Relaxed surfaces of Cu6WGeS8 (F-43m)

Miller indices refer to the conventional cell with roughly a = 10.7 Å. A slab's termination, or an adsorbate's site, needn't be the most stable one. Unless it was free, the lattice is the bulk crystal's, which may come from another functional.

A (110) slab (18 Cu, 3 Ge, 24 S and 3 W atoms), relaxed in r2SCAN:
48
Lattice="7.5317 0 0 0 10.6514 0 0 0 26.0938" pbc="T T F"
S 3.766 9.049 7.25
S 0 9.356 7.432
Cu 2.07 10.288 7.76
Cu 5.462 10.288 7.76
W 0 0.046 9.245
S 1.916 6.686 9.196
S 5.615 6.686 9.196
S 1.867 1.35 9.255
S 5.665 1.35 9.255
Cu 0 7.94 9.294
Ge 3.766 7.923 9.279
Cu 0 2.578 9.757
Cu 1.903 5.471 11.091
Cu 5.628 5.471 11.091
S 0 9.408 11.08
S 3.766 9.356 11.115
Cu 1.918 0.041 11.185
Cu 5.614 0.041 11.185
S 3.766 4.097 11.201
S 0 4.155 11.245
S 1.858 1.398 13.047
S 5.674 1.398 13.047
Ge 0 2.737 13.047
Cu 3.766 2.686 13.047
W 3.766 5.389 13.047
S 1.941 6.713 13.047
S 5.591 6.713 13.047
Cu 3.766 8.113 13.047
S 0 4.155 14.849
Cu 1.918 0.041 14.909
Cu 5.614 0.041 14.909
S 3.766 4.097 14.893
Cu 1.903 5.471 15.003
Cu 5.628 5.471 15.003
S 0 9.408 15.014
S 3.766 9.356 14.979
Cu 0 2.578 16.337
W 0 0.046 16.848
S 1.867 1.35 16.839
S 5.665 1.35 16.839
Cu 0 7.94 16.8
Ge 3.766 7.923 16.814
S 1.916 6.686 16.898
S 5.615 6.686 16.898
Cu 2.07 10.288 18.334
Cu 5.462 10.288 18.334
S 0 9.356 18.662
S 3.766 9.049 18.844

A (110) slab (18 Cu, 3 Ge, 24 S and 3 W atoms), relaxed in r2SCAN with the first 16 atoms held:
48
Lattice="7.5317 0 0 0 10.6514 0 0 0 24.1967" pbc="T T F"
Cu 1.911 0 11.15
Cu 5.621 0 11.15
S 3.766 4.024 11.136
S 0 3.982 11.16
Cu 1.855 5.326 11.206
Cu 5.677 5.326 11.206
S 0 9.35 11.22
S 3.766 9.307 11.196
W 0 0 13.061
S 1.841 1.302 13.061
S 5.691 1.302 13.061
Cu 0 2.703 13.061
S 1.901 6.67 13.061
S 5.631 6.67 13.061
Cu 0 7.949 13.061
Ge 3.766 7.989 13.061
S 0 3.708 7.25
S 0 9.39 7.346
S 3.766 9.468 7.413
S 3.766 4.042 7.488
Cu 1.682 4.981 7.798
Cu 5.85 4.981 7.798
Cu 1.829 10.314 7.874
Cu 5.702 10.314 7.874
Cu 3.766 8.108 9.164
S 1.877 1.351 9.31
S 5.655 1.351 9.31
Cu 3.766 2.637 9.322
Ge 0 2.658 9.272
W 3.766 5.384 9.311
S 1.9 6.66 9.282
S 5.631 6.66 9.282
S 3.766 3.908 14.559
S 0 4.024 14.81
Cu 1.931 5.23 14.811
Cu 5.6 5.23 14.811
S 0 9.389 14.926
S 3.766 9.18 15.034
Cu 1.923 0.061 15.062
Cu 5.609 0.061 15.062
Cu 3.766 7.288 16.239
W 3.766 4.603 16.633
S 1.741 1.427 16.878
S 5.79 1.427 16.878
Cu 3.766 2.069 16.986
Ge 0 3.034 17.008
S 2.027 5.951 16.986
S 5.504 5.951 16.986

A (110) slab (18 Cu, 3 Ge, 24 S and 3 W atoms), relaxed in r2SCAN with the first 16 atoms held:
48
Lattice="7.5317 0 0 0 10.6514 0 0 0 24.1967" pbc="T T F"
Cu 1.911 0 11.15
Cu 5.621 0 11.15
S 3.766 4.024 11.136
S 0 3.982 11.16
Cu 1.855 5.326 11.206
Cu 5.677 5.326 11.206
S 0 9.35 11.22
S 3.766 9.307 11.196
W 0 0 13.061
S 1.841 1.302 13.061
S 5.691 1.302 13.061
Cu 0 2.703 13.061
S 1.901 6.67 13.061
S 5.631 6.67 13.061
Cu 0 7.949 13.061
Ge 3.766 7.989 13.061
S 0 10.624 6.602
S 0 3.71 7.251
S 3.766 4.039 7.491
S 3.766 9.575 7.563
Cu 1.83 10.559 7.639
Cu 5.702 10.559 7.639
Cu 1.683 4.971 7.806
Cu 5.849 4.971 7.806
Cu 3.766 8.093 9.196
S 1.883 1.358 9.321
S 5.649 1.358 9.321
Cu 3.766 2.641 9.327
Ge 0 2.657 9.272
W 3.766 5.383 9.312
S 1.9 6.661 9.279
S 5.632 6.661 9.279
S 3.766 3.908 14.569
S 0 4.025 14.808
Cu 1.928 5.231 14.815
Cu 5.604 5.231 14.815
S 0 9.389 14.923
S 3.766 9.184 15.03
Cu 1.923 0.061 15.062
Cu 5.609 0.061 15.062
Cu 3.766 7.302 16.245
W 3.766 4.624 16.638
S 1.742 1.422 16.878
S 5.79 1.422 16.878
Cu 3.766 2.082 16.98
Ge 0 3.022 17.005
S 2.022 5.967 16.986
S 5.509 5.967 16.986

A (331) slab (30 Cu, 5 Ge, 40 S and 5 W atoms), relaxed in r2SCAN with the first 33 atoms held:
80
Lattice="7.5317 0 0 3.7658 16.4149 0 0 0 28.4981" pbc="T T F"
W 3.766 7.775 11.674
Cu 3.766 5.145 12.294
Ge 7.532 5.184 12.285
Cu 5.621 13.385 12.257
Cu 9.443 13.385 12.257
S 1.865 3.9 12.587
S 5.667 3.9 12.587
S 3.766 12.087 12.61
S 7.532 12.134 12.624
Cu 3.766 0.039 13.497
Cu 5.677 8.214 13.534
Cu 9.386 8.214 13.534
S 3.766 6.931 13.764
S 7.532 6.895 13.797
S 5.691 15.09 13.819
S 9.372 15.09 13.819
W 7.532 13.823 14.117
Cu 1.911 3.017 14.701
Cu 5.621 3.017 14.701
Ge 3.766 11.231 14.728
Cu 7.532 11.192 14.737
S 5.631 9.948 15.031
S 9.432 9.948 15.031
S 3.766 1.72 15.054
S 7.532 1.767 15.068
Cu 7.532 6.086 15.941
Cu 5.621 14.261 15.977
Cu 9.443 14.261 15.977
S 3.766 12.943 16.241
S 7.532 12.978 16.208
S 1.841 4.723 16.262
S 5.691 4.723 16.262
W 7.532 3.456 16.561
S 7.532 16.114 7.693
S 7.532 0.079 7.806
Cu 2.084 1.043 7.926
Cu 5.448 1.043 7.926
S 7.532 6.611 8.837
S 1.859 3.084 8.941
S 5.673 3.084 8.941
Cu 7.532 4.44 8.917
W 7.532 1.811 9.25
Ge 7.532 15.425 9.906
Cu 3.766 15.513 9.921
Cu 1.738 7.15 10.036
Cu 5.794 7.15 10.036
S 5.665 14.23 10.131
S 9.398 14.23 10.131
S 3.766 6.083 10.163
Cu 1.95 2.171 11.098
Cu 5.581 2.171 11.098
S 3.766 0.83 11.345
S 7.532 0.939 11.314
S 5.643 9.009 11.345
S 9.421 9.009 11.345
Cu 3.766 10.294 11.448
Cu 5.676 9.017 17.147
Cu 9.387 9.017 17.147
Ge 3.766 0.806 17.193
Cu 7.532 0.754 17.178
S 7.532 7.743 17.508
S 3.766 7.77 17.521
S 5.688 15.973 17.491
S 9.375 15.973 17.491
Cu 3.766 11.762 18.05
Cu 1.966 3.795 18.425
Cu 5.565 3.795 18.425
S 7.532 2.566 18.617
S 3.766 2.446 18.702
S 5.635 10.675 18.785
S 9.428 10.675 18.785
W 3.766 9.401 19.06
Cu 3.766 6.693 19.579
Ge 7.532 6.687 19.609
S 1.849 5.501 19.929
S 5.682 5.501 19.929
Cu 5.831 9.313 20.607
Cu 9.232 9.313 20.607
S 3.766 8.459 21.109
S 7.532 8.213 21.359

A (111) slab (12 Cu, 2 Ge, 16 S and 2 W atoms), relaxed in r2SCAN with the first 15 atoms held:
32
Lattice="7.5317 0 0 -3.7658 6.5226 0 0 0 24.7488" pbc="T T F"
Cu 0 2.142 10.491
Ge 3.766 2.174 10.468
Cu -1.911 5.452 10.491
Cu 1.911 5.452 10.491
S 1.901 1.097 11.229
S 5.631 1.097 11.229
S 0 4.348 11.185
S 3.766 4.328 11.229
Cu 1.855 1.071 13.52
Cu 5.677 1.071 13.52
Cu 3.766 4.381 13.52
S 0 0 14.333
S 3.766 0.049 14.328
S 1.925 3.237 14.328
S 5.607 3.237 14.328
S 3.766 2.174 6.798
Cu 3.766 0.171 7.655
Cu 2.031 3.176 7.655
Cu 5.501 3.176 7.655
S 0 2.218 8.156
S -1.845 5.414 8.156
S 1.845 5.414 8.156
W 0 4.348 8.921
W 3.766 2.174 15.077
Ge 0 0 16.667
Cu -1.825 3.295 16.688
Cu 1.825 3.295 16.688
Cu 0 6.455 16.688
S 3.766 2.174 17.321
S 0 2.12 17.391
S -1.93 5.463 17.391
S 1.93 5.463 17.391

A (210) slab (30 Cu, 5 Ge, 40 S and 5 W atoms), relaxed in r2SCAN with the first 29 atoms held:
80
Lattice="10.6514 0 0 -5.3257 11.9086 0 0 0 27.7595" pbc="T T F"
Cu 0 8.318 11.534
S 3.982 0.579 12.099
S 9.35 0.635 12.08
S 1.344 6.544 12.077
S 6.627 6.563 12.133
Cu 5.326 4.728 12.671
Cu 0 4.799 12.707
Ge -2.663 10.718 12.689
S 1.302 2.964 13.244
S 6.67 2.983 13.301
S -1.344 8.948 13.279
S 4.024 8.891 13.298
Cu 5.326 1.209 13.844
Cu 0 1.173 13.915
Cu -2.623 7.145 13.88
Cu 2.623 7.145 13.88
W 5.326 7.145 13.88
S -1.344 5.342 14.481
S 4.024 5.399 14.462
S -3.982 11.308 14.458
S 1.302 11.326 14.515
Ge 7.989 3.573 15.071
Cu 0 9.491 15.053
Cu 5.326 9.562 15.088
S 6.627 7.727 15.626
S 4.024 1.746 15.679
S 9.307 1.803 15.66
S 1.344 7.746 15.683
Cu 0 5.972 16.226
S 1.406 9.055 7.419
Cu 0.499 7.206 8.302
S 1.623 5.347 8.401
S -1.27 11.382 8.574
S 3.466 11.762 8.747
W 0.034 9.641 9.058
Cu 2.803 9.674 9.267
S 7.17 1.399 9.411
Cu 0.405 3.872 9.434
S -1.26 7.847 9.641
S 4.023 7.762 9.646
Cu -2.493 9.794 9.571
S 1.272 1.79 9.759
Cu 5.111 11.827 10.224
Cu 5.555 2.725 10.301
Ge 2.737 6.052 10.26
Cu 5.485 0.203 10.39
S -1.294 4.133 10.907
S 4 4.179 10.916
S 1.258 10.127 10.895
S -4.113 10.174 10.964
Cu 7.776 2.218 11.433
Cu 5.268 8.301 11.442
W -0.02 2.374 11.509
Cu 2.693 2.389 11.484
Cu 8.037 0.008 16.232
W 5.322 0.014 16.25
Cu 5.247 5.998 16.331
Cu -2.747 11.906 16.32
S 6.549 4.133 16.775
S -1.279 10.144 16.849
S 3.917 10.067 16.787
S 1.298 4.213 16.978
Cu -0.036 2.394 17.428
Ge 2.692 8.255 17.496
Cu 5.235 2.366 17.607
Cu 5.505 11.033 17.814
S 6.668 0.572 17.983
S -1.258 6.501 18.112
S 4.04 6.631 18.131
S 1.44 0.79 18.152
Cu 8.151 4.571 18.176
Cu 0.337 10.482 18.393
Cu 2.725 4.84 18.675
W 0.019 4.722 18.77
S -1.329 3 19.253
Ge 3.474 0.963 19.363
S 4.051 3.107 19.374
S 1.604 8.998 19.366
Cu 0.454 7.164 19.499
S 1.332 5.341 20.461
